Relaxed point defects in GeSn2O6 (P321)

Each is one defect in a periodic cell, named by the atoms that it adds and removes. Nearby atoms may have rearranged, and its site needn't be the most stable one. Unless it was free, the lattice is the bulk crystal's, which may come from another functional.

One interstitial Ge atom (Ge10O54Sn18, charge +3, atomic moments summing to 0.9 μB), relaxed in r2SCAN:
82
Lattice="8.6134 0 -4.6144 -4.3067 7.4594 -4.6144 4.3067 7.4594 4.6144" pbc="T T T"
Sn 1.748 7.436 -6.969
Sn 5.631 5.226 -6.901
Sn 5.584 9.659 -6.909
O 4.259 4.063 -5.899
O 1.342 9.136 -5.924
O 7.274 9.166 -5.88
O 7.171 4.341 -5.826
O 0.212 6.594 -5.786
O 2.997 6.548 -5.665
O 5.74 6.833 -5.687
O 5.546 11.617 -5.739
O 4.163 9.056 -5.621
Sn 6.997 2.687 -4.655
Sn 7.444 7.514 -4.657
Sn 2.791 4.735 -4.581
Ge 4.318 7.442 -4.64
Sn -1.189 7.509 -4.583
Sn 2.566 9.976 -4.61
Sn 7.303 12.151 -4.61
Ge 4.305 12.432 -4.576
O 7.32 0.892 -3.597
O 4.215 5.88 -3.611
O 5.727 8.132 -3.599
O -2.895 8.163 -3.611
O 3.029 8.305 -3.551
O 8.517 13.389 -3.551
O 2.872 3.074 -3.41
O 8.565 3.341 -3.381
O 7.228 5.828 -3.38
O 0.209 8.408 -3.409
O 7.148 10.555 -3.413
O 1.258 10.908 -3.414
O 4.167 10.956 -3.389
O 5.649 13.048 -3.385
O 5.631 3.433 -3.329
O 1.406 5.69 -3.339
O -1.324 5.832 -3.342
O 8.769 8.325 -3.329
Ge 8.617 4.971 -2.644
Sn 5.566 9.689 -2.359
Sn 1.302 12.714 -2.36
Sn 1.272 2.262 -2.287
Ge 4.302 2.482 -2.347
Ge 0 4.972 -2.292
Sn 5.578 5.252 -2.291
Sn 1.71 7.428 -2.282
Sn 10.372 7.465 -2.293
Ge 0.006 9.945 -2.349
Ge 8.611 9.954 -2.348
Ge 4.31 12.433 -1.892
O 2.966 1.656 -1.285
O 4.3 4.037 -1.266
O 1.386 9.2 -1.284
O 7.24 9.189 -1.312
O 9.959 9.178 -1.266
O 0.031 11.516 -1.312
O 1.267 4.038 -1.212
O 0.176 6.535 -1.211
O 5.607 11.439 -1.172
O 2.799 11.804 -1.176
O -0.174 1.55 -1.074
O 7.282 4.307 -1.12
O 3.05 6.532 -1.071
O 8.703 6.456 -1.121
O 4.172 9.05 -1.054
O 1.444 14.238 -1.052
O 11.607 6.533 -1.006
O 5.767 6.79 -1.006
Sn 2.785 4.716 -0.041
Ge 4.289 7.46 -0.026
Sn 7.361 7.71 0.007
Sn 2.702 10.134 0.031
O 4.182 5.891 1.014
O 2.987 8.33 1.002
O 5.679 8.142 1.062
O 1.436 5.747 1.232
O 7.405 5.832 1.227
O 8.821 8.373 1.204
O 1.224 10.895 1.203
O 2.822 3.161 1.285
O 4.223 10.854 1.274
Ge 4.316 7.474 4.588

One interstitial Sn atom (Ge9O54Sn19, charge +4), loosely relaxed in r2SCAN:
82
Lattice="8.6134 0 -4.6144 -4.3067 7.4594 -4.6144 4.3067 7.4594 4.6144" pbc="T T T"
Sn 1.757 7.43 -6.958
Sn 5.639 5.233 -6.894
Sn 5.591 9.669 -6.912
O 4.252 4.07 -5.914
O 1.33 9.127 -5.938
O 7.282 9.169 -5.896
O 7.171 4.339 -5.824
O 5.626 11.596 -5.838
O 0.228 6.601 -5.74
O 3.011 6.558 -5.652
O 5.743 6.849 -5.689
O 4.174 9.083 -5.594
Sn 6.983 2.68 -4.664
Sn 7.443 7.531 -4.666
Sn 2.81 4.736 -4.572
Ge 4.328 7.447 -4.633
Sn -1.199 7.522 -4.576
Sn 2.532 9.94 -4.605
Sn 7.347 12.149 -4.606
Sn 4.301 12.43 -4.567
O 7.32 0.901 -3.584
O 4.228 5.881 -3.607
O 5.736 8.13 -3.586
O -2.9 8.175 -3.609
O 3.027 8.291 -3.548
O 8.53 13.397 -3.549
O 2.868 3.056 -3.424
O 8.577 3.333 -3.415
O 5.607 3.425 -3.362
O 7.216 5.82 -3.415
O 0.226 8.413 -3.423
O 8.776 8.351 -3.363
O 7.131 10.558 -3.424
O 1.269 10.922 -3.419
O 1.416 5.68 -3.331
O -1.32 5.846 -3.333
O 4.131 10.893 -3.273
O 5.729 13.05 -3.282
Ge 8.624 4.974 -2.737
Ge 4.297 2.472 -2.365
Ge 0.013 9.943 -2.363
Ge 8.609 9.963 -2.365
Sn 1.264 2.265 -2.282
Ge 0 4.972 -2.29
Sn 5.585 5.237 -2.295
Sn 1.711 7.418 -2.275
Sn 10.361 7.468 -2.298
Sn 5.557 9.68 -2.343
Sn 1.299 12.727 -2.343
Ge 4.31 12.427 -1.787
O 2.964 1.646 -1.301
O 4.299 4.025 -1.283
O 1.395 9.202 -1.298
O 7.242 9.201 -1.325
O 9.954 9.185 -1.284
O 0.038 11.51 -1.324
O 1.27 4.038 -1.211
O 7.214 4.24 -1.207
O 0.172 6.538 -1.21
O 8.681 6.538 -1.218
O -0.188 1.549 -1.076
O 3.061 6.521 -1.075
O 5.608 11.417 -1.121
O 2.78 11.816 -1.123
O 11.58 6.534 -0.985
O 5.78 6.767 -0.988
O 4.172 9.032 -1.04
O 1.428 14.248 -1.039
Sn 2.803 4.706 -0.053
Ge 0 0.024 -0.02
Ge 4.287 7.447 -0.02
Sn 7.342 7.751 0.007
Sn 2.695 10.118 0.04
O 4.177 5.885 1.024
O 2.982 8.319 1.005
O 5.668 8.151 1.061
O 1.442 5.766 1.192
O 8.826 8.355 1.19
O 1.214 10.91 1.189
O 2.841 3.142 1.252
O 7.362 5.899 1.331
O 4.211 10.851 1.283

One interstitial Sn atom (Ge9O54Sn19, charge +2), loosely relaxed in r2SCAN:
82
Lattice="8.6134 0 -4.6144 -4.3067 7.4594 -4.6144 4.3067 7.4594 4.6144" pbc="T T T"
Sn 1.76 7.432 -6.953
Sn 5.638 5.233 -6.895
Sn 5.586 9.674 -6.912
O 4.258 4.071 -5.907
O 1.331 9.127 -5.926
O 7.284 9.164 -5.895
O 7.171 4.341 -5.831
O 5.64 11.58 -5.838
O 0.228 6.607 -5.728
O 3.013 6.552 -5.65
O 5.743 6.849 -5.696
O 4.169 9.067 -5.607
Sn 6.98 2.68 -4.664
Sn 7.446 7.533 -4.666
Sn 2.811 4.732 -4.57
Ge 4.328 7.444 -4.635
Sn -1.197 7.526 -4.574
Sn 2.536 9.949 -4.595
Sn 7.341 12.144 -4.598
Sn 4.302 12.431 -4.585
O 7.323 0.9 -3.588
O 4.23 5.877 -3.61
O 5.731 8.126 -3.588
O -2.899 8.176 -3.608
O 3.028 8.283 -3.546
O 8.536 13.401 -3.545
O 2.867 3.055 -3.417
O 8.572 3.322 -3.443
O 5.602 3.427 -3.362
O 7.212 5.832 -3.438
O 0.226 8.413 -3.416
O 8.78 8.354 -3.363
O 7.134 10.547 -3.408
O 1.254 10.923 -3.408
O 1.416 5.68 -3.332
O -1.319 5.846 -3.334
O 4.129 10.881 -3.287
O 5.727 13.054 -3.28
Ge 8.622 4.971 -2.754
Ge 4.302 2.474 -2.356
Ge 0.012 9.947 -2.356
Ge 8.607 9.961 -2.357
Sn 1.264 2.263 -2.282
Ge 0.001 4.972 -2.294
Sn 5.591 5.24 -2.294
Sn 1.712 7.419 -2.277
Sn 10.358 7.461 -2.296
Sn 5.552 9.679 -2.341
Sn 1.299 12.728 -2.341
Ge 4.312 12.433 -1.793
O 2.961 1.65 -1.294
O 4.294 4.027 -1.281
O 1.393 9.197 -1.293
O 7.239 9.204 -1.316
O 9.956 9.19 -1.282
O 0.045 11.51 -1.313
O 1.269 4.037 -1.217
O 7.196 4.238 -1.212
O 0.176 6.536 -1.217
O 8.692 6.559 -1.218
O -0.189 1.544 -1.086
O 3.063 6.521 -1.083
O 5.61 11.418 -1.111
O 2.781 11.812 -1.118
O 11.595 6.536 -0.993
O 5.773 6.778 -0.994
O 4.165 9.032 -1.039
O 1.433 14.252 -1.036
Sn 2.803 4.704 -0.052
Ge 0.002 0.024 -0.022
Ge 4.285 7.448 -0.022
Sn 7.348 7.748 0.018
Sn 2.691 10.12 0.041
O 4.176 5.888 1.022
O 2.977 8.319 1.003
O 5.659 8.153 1.066
O 1.452 5.763 1.17
O 8.834 8.367 1.206
O 1.212 10.91 1.195
O 2.841 3.138 1.253
O 7.356 5.902 1.327
O 4.21 10.851 1.282

One interstitial Sn atom (Ge9O54Sn19, charge +3, atomic moments summing to 0.9 μB), loosely relaxed in r2SCAN:
82
Lattice="8.6134 0 -4.6144 -4.3067 7.4594 -4.6144 4.3067 7.4594 4.6144" pbc="T T T"
Sn 1.759 7.432 -6.953
Sn 5.639 5.233 -6.895
Sn 5.589 9.672 -6.911
O 4.256 4.07 -5.91
O 1.331 9.128 -5.93
O 7.283 9.167 -5.895
O 7.171 4.34 -5.828
O 5.638 11.585 -5.835
O 0.228 6.605 -5.733
O 3.012 6.553 -5.651
O 5.743 6.848 -5.693
O 4.17 9.072 -5.605
Sn 6.98 2.678 -4.664
Sn 7.444 7.534 -4.666
Sn 2.81 4.733 -4.571
Ge 4.328 7.445 -4.635
Sn -1.198 7.525 -4.573
Sn 2.536 9.946 -4.598
Sn 7.344 12.145 -4.601
Sn 4.303 12.431 -4.58
O 7.319 0.898 -3.588
O 4.229 5.879 -3.609
O 5.733 8.13 -3.589
O -2.9 8.176 -3.608
O 3.027 8.286 -3.548
O 8.533 13.398 -3.547
O 2.867 3.056 -3.419
O 8.574 3.325 -3.431
O 5.605 3.426 -3.361
O 7.212 5.828 -3.428
O 0.225 8.412 -3.418
O 8.778 8.352 -3.362
O 7.133 10.552 -3.414
O 1.26 10.922 -3.413
O 1.416 5.68 -3.331
O -1.32 5.845 -3.333
O 4.13 10.884 -3.286
O 5.727 13.052 -3.28
Ge 8.62 4.971 -2.753
Ge 4.3 2.474 -2.359
Ge 0.013 9.945 -2.359
Ge 8.607 9.961 -2.361
Sn 1.264 2.264 -2.281
Ge 0 4.972 -2.292
Sn 5.587 5.24 -2.293
Sn 1.712 7.419 -2.276
Sn 10.359 7.464 -2.296
Sn 5.555 9.68 -2.342
Sn 1.3 12.727 -2.341
Ge 4.312 12.433 -1.794
O 2.962 1.649 -1.296
O 4.296 4.027 -1.281
O 1.395 9.2 -1.295
O 7.24 9.203 -1.319
O 9.954 9.188 -1.282
O 0.044 11.509 -1.317
O 1.269 4.038 -1.214
O 7.205 4.24 -1.212
O 0.174 6.537 -1.213
O 8.687 6.553 -1.214
O -0.189 1.546 -1.081
O 3.062 6.521 -1.079
O 5.608 11.419 -1.118
O 2.783 11.814 -1.123
O 11.59 6.534 -0.991
O 5.775 6.774 -0.992
O 4.168 9.033 -1.039
O 1.431 14.25 -1.037
Sn 2.803 4.705 -0.052
Ge 0.001 0.024 -0.021
Ge 4.286 7.448 -0.021
Sn 7.346 7.75 0.014
Sn 2.693 10.12 0.041
O 4.178 5.886 1.023
O 2.979 8.318 1.004
O 5.663 8.152 1.064
O 1.447 5.764 1.181
O 8.83 8.363 1.201
O 1.213 10.909 1.193
O 2.841 3.141 1.253
O 7.36 5.9 1.328
O 4.211 10.851 1.283

O in place of one Ge atom (Ge8O55Sn18, charge +2, atomic moments summing to 1.7 μB), loosely relaxed in r2SCAN:
81
Lattice="8.6134 0 -4.6144 -4.3067 7.4594 -4.6144 4.3067 7.4594 4.6144" pbc="T T T"
Sn 5.611 5.244 -6.926
Sn 1.74 7.461 -6.948
Sn 5.649 9.455 -6.866
O 5.542 11.444 -5.953
O 4.254 4.074 -5.912
O 0.166 6.537 -5.911
O 1.394 9.179 -5.881
O 7.161 4.381 -5.776
O 7.308 9.112 -5.826
O 5.725 6.854 -5.699
O 2.995 6.563 -5.645
O 4.15 9.031 -5.624
Sn 6.92 2.67 -4.739
Sn 2.732 4.739 -4.622
Sn -1.14 7.433 -4.647
Ge 4.298 7.434 -4.596
Sn 7.432 7.455 -4.589
Sn 7.128 12.265 -4.558
Sn 2.672 10.071 -4.51
O -2.861 8.1 -3.652
O 7.367 0.98 -3.568
O 4.224 5.853 -3.611
O 5.704 8.156 -3.594
O 8.494 13.42 -3.569
O 3.004 8.297 -3.537
O 2.895 3.106 -3.412
O 0.165 8.36 -3.371
O 8.79 8.415 -3.439
O 7.121 10.597 -3.432
O 4.243 10.838 -3.364
O 1.204 10.875 -3.381
O 5.684 13.184 -3.404
O 5.71 3.436 -3.33
O 1.4 5.693 -3.322
O -1.321 5.807 -3.333
O 7.335 5.932 -3.258
O 8.725 3.464 -3.192
O 9.09 4.56 -2.41
Ge 8.574 9.973 -2.383
Sn 1.316 2.257 -2.315
Ge 4.34 2.485 -2.345
Ge 0.01 4.968 -2.262
Sn 5.677 5.278 -2.316
Sn 1.69 7.432 -2.261
Sn 10.229 7.419 -2.338
Sn 5.562 9.691 -2.293
Ge -0.009 9.939 -2.315
Ge 4.298 12.417 -2.316
Sn 1.296 12.672 -2.316
O 2.995 1.653 -1.288
O 4.308 4.062 -1.333
O 8.668 6.599 -1.271
O 7.253 9.148 -1.304
O 1.395 9.218 -1.28
O 9.943 9.191 -1.329
O -0.1 11.548 -1.277
O 1.276 4.013 -1.193
O 0.168 6.522 -1.19
O 5.566 11.507 -1.247
O 2.853 11.801 -1.243
O 1.41 14.25 -1.066
O -0.126 1.626 -1.019
O 7.072 4.305 -1.035
O 2.981 6.53 -0.998
O 11.547 6.6 -1.016
O 5.702 6.809 -1.018
O 4.157 9.027 -0.999
Sn 2.854 4.637 -0.058
Ge 4.27 7.446 0.025
Sn 7.4 7.523 0.005
Sn 2.73 10.173 0.012
O 4.18 5.857 1.031
O 5.707 8.138 1.052
O 2.964 8.322 1.058
O 1.496 5.614 1.223
O 7.262 5.757 1.179
O 8.831 8.405 1.186
O 1.25 10.919 1.209
O 2.819 3.069 1.266
O 4.224 10.849 1.311
Ge 4.3 7.49 4.562

O in place of one Ge atom (Ge8O55Sn18, charge -2), loosely relaxed in r2SCAN:
81
Lattice="8.6134 0 -4.6144 -4.3067 7.4594 -4.6144 4.3067 7.4594 4.6144" pbc="T T T"
Ge 4.312 7.439 -9.208
Sn 5.61 5.199 -6.909
Sn 1.726 7.425 -6.895
Sn 5.497 9.921 -6.948
O 7.242 9.128 -5.951
O 4.285 4.03 -5.867
O 1.36 9.158 -5.895
O 7.16 4.333 -5.828
O 0.191 6.531 -5.782
O 4.166 9 -5.664
O 5.612 11.461 -5.699
O 3.041 6.535 -5.627
O 5.774 6.744 -5.612
Sn 7.469 7.568 -4.683
Sn 7.048 2.661 -4.618
Sn 2.792 4.734 -4.579
Sn -1.204 7.466 -4.585
Ge 4.346 7.451 -4.611
Sn 2.749 10.13 -4.601
Sn 7.05 12.17 -4.619
O 7.275 0.817 -3.6
O 4.27 5.857 -3.578
O -2.902 8.174 -3.564
O 5.754 8.193 -3.621
O 3.021 8.319 -3.582
O 8.496 13.316 -3.563
O 2.845 3.057 -3.43
O 8.453 3.347 -3.443
O 5.555 3.393 -3.394
O 0.185 8.359 -3.398
O 8.819 8.376 -3.411
O 7.221 10.559 -3.353
O 1.418 5.688 -3.322
O -1.334 5.806 -3.328
O 1.277 10.815 -3.321
O 4.236 10.841 -3.265
O 5.697 13.16 -3.315
O 7.258 6.013 -3.21
Ge 4.293 2.437 -2.356
Sn 10.391 7.373 -2.394
Sn 1.272 2.237 -2.298
Ge -0.004 4.96 -2.264
O 8.293 5.589 -2.297
Sn 1.727 7.447 -2.309
Sn 5.639 9.718 -2.301
Ge -0.027 9.936 -2.342
Ge 8.653 9.906 -2.315
Sn 1.308 12.641 -2.313
Sn 5.632 5.125 -2.204
Ge 4.323 12.427 -2.243
O 2.953 1.592 -1.313
O 4.144 4.012 -1.336
O 8.689 6.628 -1.339
O 7.298 9.096 -1.262
O 10.037 9.133 -1.302
O -0.026 11.504 -1.263
O 1.266 4.017 -1.246
O 0.17 6.548 -1.248
O 1.375 9.167 -1.248
O 5.616 11.504 -1.194
O 2.871 11.805 -1.186
O -0.14 1.5 -1.079
O 3.108 6.571 -1.142
O 5.749 6.842 -1.085
O 11.622 6.537 -1.024
O 4.205 9.058 -1.044
O 1.423 14.195 -1.004
O 6.853 4.351 -0.884
Sn 2.763 4.745 -0.032
Ge 4.319 7.462 -0.044
Sn 7.38 7.458 0.044
Sn 2.739 10.16 -0.009
O 1.597 5.863 1.019
O 4.298 5.87 0.954
O 5.711 8.148 1.033
O 3.053 8.369 1.002
O 2.869 3.119 1.19
O 8.795 8.336 1.196
O 1.293 10.866 1.234
O 4.236 10.855 1.277
O 7.299 5.858 1.359

O in place of one Ge atom (Ge8O55Sn18, charge -4), loosely relaxed in r2SCAN:
81
Lattice="8.6134 0 -4.6144 -4.3067 7.4594 -4.6144 4.3067 7.4594 4.6144" pbc="T T T"
Sn 5.609 5.223 -6.94
Sn 1.683 7.45 -6.902
Sn 5.501 9.905 -6.944
O 7.155 4.266 -5.96
O 7.258 9.082 -5.953
O 4.287 4.062 -5.879
O 1.379 9.177 -5.852
O 0.174 6.532 -5.751
O 5.69 6.838 -5.756
O 4.155 9.005 -5.658
O 5.617 11.388 -5.651
O 2.99 6.56 -5.606
Sn 7.449 7.501 -4.659
Sn 7.042 2.672 -4.645
Sn 2.816 4.744 -4.574
Ge 4.335 7.447 -4.627
Sn -1.204 7.498 -4.576
Sn 2.771 10.155 -4.592
Sn 7.017 12.206 -4.619
O 7.095 5.619 -3.97
O 7.24 0.797 -3.639
O 4.284 5.874 -3.572
O -2.912 8.18 -3.586
O 5.751 8.171 -3.619
O 3.038 8.331 -3.561
O 8.494 13.328 -3.586
O 8.468 3.289 -3.468
O 8.834 8.42 -3.462
O 2.868 3.1 -3.391
O 5.575 3.395 -3.388
O 0.207 8.368 -3.402
O 1.431 5.691 -3.331
O -1.319 5.822 -3.345
O 7.206 10.579 -3.338
O 1.283 10.829 -3.329
O 4.24 10.819 -3.217
O 5.76 13.1 -3.178
O 7.654 6.247 -2.648
Sn 1.3 2.233 -2.3
Ge 4.322 2.508 -2.301
Ge 0.012 4.96 -2.284
Sn 5.851 5.179 -2.28
Sn 10.174 7.236 -2.311
Sn 1.745 7.445 -2.305
Sn 5.646 9.693 -2.276
Ge -0.02 9.928 -2.325
Ge 8.66 9.926 -2.334
Sn 1.315 12.628 -2.272
Ge 4.324 12.402 -2.184
O 10.058 9.203 -1.351
O 1.285 4.025 -1.258
O 4.248 4.09 -1.312
O 0.187 6.553 -1.278
O 7.315 9.095 -1.267
O 1.401 9.173 -1.267
O -0.032 11.487 -1.251
O 2.96 1.672 -1.238
O -0.12 1.513 -1.085
O 11.691 6.506 -1.09
O 3.07 6.574 -1.082
O 5.609 11.464 -1.128
O 2.869 11.762 -1.142
O 7.063 4.319 -0.995
O 5.726 6.811 -1.016
O 4.213 9.028 -0.997
O 1.448 14.207 -1.005
O 9.04 6.688 -0.795
Sn 2.776 4.75 -0.018
Ge 4.313 7.439 0.027
Sn 7.451 7.414 0.018
Sn 2.733 10.097 0.048
O 4.286 5.845 1.006
O 1.506 5.7 1.107
O 5.75 8.135 1.054
O 2.988 8.289 1.051
O 2.884 3.109 1.203
O 1.26 10.902 1.184
O 8.741 8.391 1.314
O 4.265 10.837 1.261
O 7.304 5.813 1.396
Ge 4.298 7.442 4.6

O in place of one Ge atom (Ge8O55Sn18, charge -6), loosely relaxed in r2SCAN:
81
Lattice="8.6134 0 -4.6144 -4.3067 7.4594 -4.6144 4.3067 7.4594 4.6144" pbc="T T T"
Sn 1.63 7.439 -6.995
Sn 5.611 5.273 -6.903
Sn 5.531 9.847 -6.906
O 7.17 4.186 -6.053
O 4.275 4.099 -5.893
O 7.262 9.028 -5.91
O 1.365 9.16 -5.877
O 0.149 6.526 -5.762
O 5.646 6.911 -5.78
O 5.617 11.397 -5.684
O 2.941 6.603 -5.627
O 4.132 9.036 -5.638
Sn 7.054 2.704 -4.646
Sn 2.783 4.766 -4.607
Sn -1.199 7.501 -4.58
Ge 4.298 7.455 -4.629
Sn 2.73 10.171 -4.607
Sn 6.965 12.282 -4.637
Sn 7.488 7.33 -4.385
O 6.816 5.49 -4.046
O 7.249 0.801 -3.668
O 4.176 5.893 -3.571
O -2.909 8.173 -3.607
O 5.708 8.171 -3.594
O 2.99 8.34 -3.568
O 8.961 8.566 -3.602
O 8.497 13.35 -3.605
O 8.502 3.246 -3.451
O 2.855 3.131 -3.398
O 5.559 3.334 -3.396
O 0.195 8.364 -3.396
O 7.181 10.609 -3.354
O 1.393 5.7 -3.342
O -1.322 5.831 -3.344
O 1.253 10.825 -3.341
O 4.223 10.807 -3.221
O 5.856 12.972 -2.994
Sn 1.305 2.191 -2.368
Sn 5.884 5.181 -2.357
Ge 8.66 9.966 -2.38
Ge 4.298 2.499 -2.321
Ge 0.012 4.944 -2.292
O 7.911 6.827 -2.269
Sn 1.716 7.433 -2.291
Sn 5.647 9.696 -2.268
Ge -0.047 9.908 -2.277
Sn 1.301 12.628 -2.284
Sn 10.059 7.202 -2.25
Ge 4.295 12.373 -2.158
O 10.037 9.217 -1.361
O 1.291 4.001 -1.281
O 4.258 4.083 -1.327
O 1.435 9.19 -1.31
O 2.943 1.687 -1.232
O 0.158 6.52 -1.245
O 7.332 9.177 -1.248
O -0.043 11.485 -1.248
O -0.102 1.531 -1.098
O 3.04 6.569 -1.071
O 5.697 6.77 -1.06
O 5.548 11.416 -1.061
O 2.84 11.743 -1.138
O 7.085 4.354 -1.023
O 4.196 9.011 -1.01
O 1.481 14.215 -1.032
O 9.49 6.672 -0.379
Sn 7.579 7.265 -0.231
Sn 2.767 4.733 -0.025
Ge 4.326 7.427 0.022
Sn 2.705 10.065 0.076
O 4.295 5.813 0.965
O 5.792 8.096 0.99
O 1.495 5.698 1.106
O 3.005 8.267 1.067
O 2.879 3.095 1.213
O 4.275 10.821 1.227
O 1.261 10.971 1.174
O 8.661 8.373 1.302
O 7.318 5.774 1.36
O 3.198 6.491 3.412
Ge 4.309 7.447 4.561

O in place of one Ge atom (Ge8O55Sn18, charge +1, atomic moments summing to 0.8 μB), loosely relaxed in r2SCAN:
81
Lattice="8.6134 0 -4.6144 -4.3067 7.4594 -4.6144 4.3067 7.4594 4.6144" pbc="T T T"
Sn 5.604 5.232 -6.93
Sn 1.733 7.464 -6.928
Sn 5.69 9.469 -6.844
O 4.252 4.056 -5.921
O 1.382 9.181 -5.886
O 5.528 11.368 -5.873
O 7.158 4.352 -5.795
O 0.201 6.537 -5.848
O 7.347 9.091 -5.834
O 5.727 6.825 -5.688
O 4.156 9.001 -5.664
O 3.011 6.551 -5.649
Sn 6.876 2.643 -4.751
Sn 2.751 4.739 -4.611
Sn -1.149 7.439 -4.641
Ge 4.301 7.432 -4.594
Sn 7.436 7.431 -4.593
Sn 2.708 10.134 -4.585
Sn 7.095 12.266 -4.587
O 7.337 0.963 -3.576
O 4.234 5.856 -3.588
O -2.874 8.106 -3.631
O 5.705 8.182 -3.616
O 2.995 8.331 -3.578
O 8.488 13.401 -3.579
O 8.79 8.407 -3.455
O 2.881 3.105 -3.401
O 5.638 3.424 -3.392
O 0.173 8.363 -3.383
O 7.127 10.6 -3.446
O 1.237 10.891 -3.388
O 5.687 13.188 -3.383
O 1.408 5.691 -3.32
O -1.327 5.811 -3.329
O 7.318 5.939 -3.277
O 4.233 10.864 -3.345
O 8.699 3.464 -3.164
Sn 10.243 7.377 -2.396
Ge 8.577 9.954 -2.398
Sn 1.305 2.259 -2.301
Ge 4.332 2.488 -2.34
O 8.866 4.447 -2.319
Ge 0.011 4.972 -2.26
Sn 5.726 5.235 -2.296
Sn 1.711 7.444 -2.286
Sn 5.567 9.707 -2.309
Ge 0.018 9.944 -2.333
Ge 4.299 12.438 -2.29
Sn 1.306 12.683 -2.312
O 9.943 9.153 -1.361
O 2.982 1.647 -1.283
O 4.295 4.061 -1.311
O 7.252 9.138 -1.317
O 1.411 9.223 -1.292
O -0.098 11.548 -1.289
O 1.269 4.014 -1.183
O 0.177 6.529 -1.214
O 8.711 6.605 -1.216
O 5.577 11.509 -1.237
O 2.854 11.814 -1.214
O 7.102 4.301 -1.107
O 1.4 14.26 -1.051
O -0.133 1.63 -1.004
O 3.01 6.55 -1.03
O 11.546 6.603 -1.018
O 5.718 6.809 -1.017
O 4.166 9.038 -1.02
Sn 2.821 4.685 -0.023
Ge 4.283 7.458 0.004
Sn 7.391 7.519 0.023
Sn 2.741 10.174 0.008
O 4.204 5.88 1.027
O 5.702 8.162 1.047
O 2.985 8.34 1.043
O 1.515 5.652 1.208
O 8.82 8.398 1.195
O 1.254 10.911 1.2
O 2.831 3.06 1.255
O 7.28 5.85 1.297
O 4.235 10.858 1.304
Ge 4.288 7.488 4.577

O in place of one Ge atom (Ge8O55Sn18, charge -1, atomic moments summing to 0.9 μB), loosely relaxed in r2SCAN:
81
Lattice="8.6134 0 -4.6144 -4.3067 7.4594 -4.6144 4.3067 7.4594 4.6144" pbc="T T T"
Ge 4.315 7.443 -9.201
Sn 5.609 5.198 -6.91
Sn 1.73 7.425 -6.898
Sn 5.509 9.904 -6.946
O 7.253 9.136 -5.961
O 4.274 4.033 -5.869
O 1.377 9.173 -5.902
O 7.161 4.335 -5.826
O 0.185 6.534 -5.798
O 4.18 9.002 -5.655
O 5.619 11.465 -5.713
O 3.044 6.537 -5.628
O 5.784 6.734 -5.595
Sn 7.477 7.587 -4.693
Sn 7.06 2.675 -4.606
Sn 2.773 4.734 -4.591
Ge 4.349 7.448 -4.613
Sn -1.2 7.465 -4.589
Sn 2.763 10.132 -4.606
Sn 7.054 12.164 -4.616
O 7.282 0.828 -3.595
O 4.25 5.863 -3.572
O -2.898 8.173 -3.562
O 5.768 8.161 -3.603
O 3.03 8.321 -3.579
O 8.498 13.317 -3.567
O 2.846 3.07 -3.417
O 5.552 3.401 -3.395
O 8.48 3.357 -3.444
O 0.191 8.371 -3.411
O 8.817 8.366 -3.392
O 7.214 10.546 -3.358
O 1.282 10.849 -3.369
O 1.41 5.692 -3.324
O -1.336 5.808 -3.329
O 4.237 10.84 -3.282
O 5.698 13.16 -3.322
O 7.309 5.958 -3.187
Ge 4.294 2.439 -2.353
Sn 10.413 7.426 -2.355
Ge -0.014 9.947 -2.36
Sn 1.271 2.238 -2.295
Ge -0.009 4.962 -2.27
O 8.344 5.517 -2.283
Sn 1.72 7.453 -2.32
Sn 5.63 9.711 -2.305
Ge 8.644 9.915 -2.314
Ge 4.32 12.429 -2.256
Sn 1.302 12.66 -2.312
Sn 5.592 5.134 -2.227
O 2.955 1.6 -1.31
O 4.173 4.012 -1.301
O 8.712 6.566 -1.327
O 7.293 9.081 -1.263
O 10.021 9.144 -1.278
O 1.382 9.185 -1.27
O -0.022 11.507 -1.278
O 1.264 4.024 -1.241
O 0.172 6.549 -1.238
O 5.603 11.495 -1.202
O 2.868 11.811 -1.203
O -0.15 1.502 -1.081
O 3.056 6.56 -1.097
O 5.736 6.81 -1.067
O 6.947 4.354 -0.993
O 11.622 6.54 -1.017
O 4.199 9.044 -1.047
O 1.423 14.208 -1.009
Sn 2.737 4.742 -0.019
Ge 4.306 7.46 -0.038
Sn 2.74 10.172 -0.018
Sn 7.369 7.471 0.051
O 4.238 5.879 0.983
O 5.698 8.142 1.037
O 3.035 8.369 0.993
O 1.523 5.854 1.094
O 2.869 3.126 1.186
O 8.795 8.337 1.195
O 1.291 10.861 1.236
O 7.29 5.845 1.323
O 4.236 10.853 1.277
